Relaxed surfaces of Zn4In6Se13 (I-43m)

Miller indices refer to the conventional cell with roughly a = 11.2 Å. A slab's termination, or an adsorbate's site, needn't be the most stable one. Unless it was free, the lattice is the bulk crystal's, which may come from another functional.

A (110) slab (12 In, 26 Se and 8 Zn atoms), relaxed in r2SCAN with the first 21 atoms held:
46
Lattice="9.7091 0 0 -3.2364 9.1538 0 0 0 28.3438" pbc="T T F"
Zn 2.363 3.342 11.108
In 8.091 1.144 11.264
In -1.618 8.01 11.264
Se 0.945 1.336 11.395
Se 7.039 3.491 11.366
Se 0.945 7.8 11.366
Se 3.236 4.577 13.246
Zn 5.855 4.577 13.246
Se 7.039 6.749 13.246
Zn 2.363 7.046 13.246
Se 4.016 8.886 13.246
Se 0.945 1.336 15.097
Se 7.039 3.491 15.127
Se 0.945 7.8 15.127
In 8.091 1.144 15.228
In -1.618 8.01 15.228
Zn 2.363 3.342 15.385
Se 4.016 2.422 16.978
Se 0.945 4.594 16.978
In 4.855 0 17.21
In -1.618 4.577 17.21
Se 7.526 3.5 6.947
Se 4.13 5.84 6.866
Se 0.791 8.262 6.947
In 5.144 3.557 7.629
In 1.639 6.036 7.629
Zn 5.159 7.296 8.467
Se 7.427 0.245 8.904
Se -2.244 7.084 8.904
Se 3.657 2.268 9.197
Se 0.919 4.203 9.197
In 8.053 4.564 9.246
In 1.618 9.114 9.246
Se 7.401 0.32 17.53
Se -2.165 7.085 17.53
Zn 5.486 7.758 18.672
In 4.785 3.401 19.299
In 1.612 5.645 19.299
Se 7.384 3.767 19.566
Se 1.09 8.217 19.566
Se 4.193 5.93 19.653
Zn 2.403 0.444 20.182
Zn -0.382 2.413 20.182
Se 0.08 0.113 20.389
Se 3.577 2.237 21.216
Se 0.917 4.118 21.216

A (211) slab (18 In, 39 Se and 12 Zn atoms), relaxed in r2SCAN with the first 27 atoms held:
69
Lattice="9.7091 0 0 0 15.8549 0 0 0 28.0707" pbc="T T F"
Se 3.803 7.927 11.496
Se 4.016 3.732 11.747
Se 4.016 12.123 11.747
Zn 8.836 7.927 11.794
Se 7.418 6.047 12.548
Se 7.418 9.808 12.548
Zn 2.363 2.138 12.667
Zn 2.363 13.717 12.667
Se 7.039 1.881 12.816
In 4.855 5.946 12.757
In 4.855 9.909 12.757
Se 7.039 13.974 12.816
Se 0.78 7.927 13.634
Se 3.236 0 13.902
Zn 5.855 0 13.902
Se 0.945 3.732 13.919
In 8.091 3.964 13.902
In 8.091 11.891 13.902
Se 0.945 12.123 13.919
In 1.618 5.946 15.046
In 1.618 9.909 15.046
Se 4.181 6.076 15.238
Se 4.181 9.779 15.238
Se 7.039 0 16.073
Se 7.253 4.196 16.324
Se 7.253 11.659 16.324
Zn 2.363 0 16.371
Se 4.285 2.492 7.962
Se 5.837 6.87 8.042
Se 3.339 10.013 7.96
Se 3.924 14.279 8.019
In 1.247 15.218 8.124
In 5.829 4.472 8.54
Se 2.007 5.912 8.484
Zn 5.135 0.308 8.675
Se 8.339 3.927 8.852
Se 7.11 11.992 8.871
Se 7.491 0.102 9.011
Zn 3.946 7.973 9.004
Zn 9.415 6.094 9.112
In 4.386 11.959 9.156
In 2.509 3.716 9.607
Se 9.436 8.452 9.594
Zn 7.774 10.085 10.019
Se 1.275 1.577 10.535
In 8.108 13.834 10.472
In 8.368 1.953 10.592
Se 0.956 13.723 10.565
Se 1.184 2.076 16.985
Zn 5.73 9.853 17.158
In 8.329 2.002 17.296
Zn 5.422 5.726 17.3
In 8.186 13.841 17.328
Se 0.693 9.755 17.444
Se 1.04 6.364 17.527
Se 1.051 14.177 17.602
In 2 11.819 17.789
Se 6.393 7.764 18.187
Zn 8.492 6.532 18.352
Se 3.733 0.017 18.589
In 1.658 4.098 18.67
Se 4.296 11.458 18.829
In 5.336 2.035 18.928
Se 4.27 4.353 19.037
In 5.261 13.844 18.956
Se 7.657 1.715 19.735
Se 7.578 13.676 19.819
Se 8.216 5.465 20.418
Se 0.437 4.18 20.892

A (111) slab (24 In, 52 Se and 16 Zn atoms), relaxed in r2SCAN with the first 36 atoms held:
92
Lattice="15.8549 0 0 7.9275 13.7307 0 0 0 26.5403" pbc="T T F"
Se 15.855 9.154 11.279
Se 6.047 3.491 11.846
Se 9.808 3.491 11.846
Se 7.927 6.749 11.846
Se 12.123 6.999 12.059
Se 19.587 6.999 12.059
Se 15.855 13.463 12.059
Se 3.732 0.017 12.224
Se 12.123 0.017 12.224
Se 1.881 3.223 12.224
Se 13.974 3.223 12.224
Se 6.076 10.49 12.224
Se 9.779 10.49 12.224
In 5.946 1.144 12.898
In 9.909 1.144 12.898
In 3.964 4.577 12.898
In 11.891 4.577 12.898
In 5.946 8.01 12.898
In 9.909 8.01 12.898
Zn 15.855 2.469 13.643
Zn 10.066 12.496 13.643
Zn 21.644 12.496 13.643
Zn 15.855 9.154 13.898
Se 0 0 14.516
Se 13.974 8.068 15.082
Se 17.736 8.068 15.082
Se 15.855 11.326 15.082
Se 15.855 4.309 15.296
Se 11.659 11.576 15.296
Se 20.05 11.576 15.296
Se 6.076 1.336 15.461
Se 9.779 1.336 15.461
Se 4.196 4.594 15.461
Se 11.659 4.594 15.461
Se 6.047 7.8 15.461
Se 9.808 7.8 15.461
Se 7.927 4.577 8.351
Se 15.855 2.334 8.524
Se 9.949 12.564 8.524
Se 21.761 12.564 8.524
Se 4.074 2.352 8.629
Se 11.781 2.352 8.629
Se 7.927 9.026 8.629
Se 14.046 6.058 8.743
Se 17.663 6.058 8.743
Se 12.269 9.136 8.743
Se 19.441 9.136 8.743
Se 14.078 12.268 8.743
Se 17.632 12.268 8.743
Zn 0 0 8.961
Zn 6.008 3.469 9.27
Zn 9.847 3.469 9.27
Zn 7.927 6.793 9.27
In 13.92 3.727 9.647
In 17.79 3.727 9.647
In 10.187 10.191 9.647
In 21.522 10.191 9.647
In 12.123 13.543 9.647
In 19.587 13.543 9.647
Zn 13.751 7.939 10.242
Zn 17.959 7.939 10.242
Zn 15.855 11.584 10.242
Zn 7.927 4.577 12.684
In 13.876 5.767 16.155
In 17.834 5.767 16.155
In 11.932 9.133 16.155
In 19.778 9.133 16.155
In 13.911 12.561 16.155
In 17.799 12.561 16.155
Zn 5.843 3.374 16.824
Zn 10.012 3.374 16.824
Zn 7.927 6.983 16.824
Zn 0 0 17.017
Se 7.927 4.577 17.257
In 4.072 0.015 18.653
In 11.783 0.015 18.653
Se 15.855 1.942 18.709
In 2.049 3.519 18.653
In 13.806 3.519 18.653
Se 13.843 5.99 18.714
Se 17.867 5.99 18.714
Se 12.108 8.993 18.714
Se 19.601 8.993 18.714
In 5.904 10.197 18.653
In 9.951 10.197 18.653
Se 14.121 12.479 18.714
Se 17.589 12.479 18.714
Se 9.61 12.76 18.709
Se 22.1 12.76 18.709
Se 4.431 2.558 18.859
Se 11.424 2.558 18.859
Se 7.927 8.614 18.859
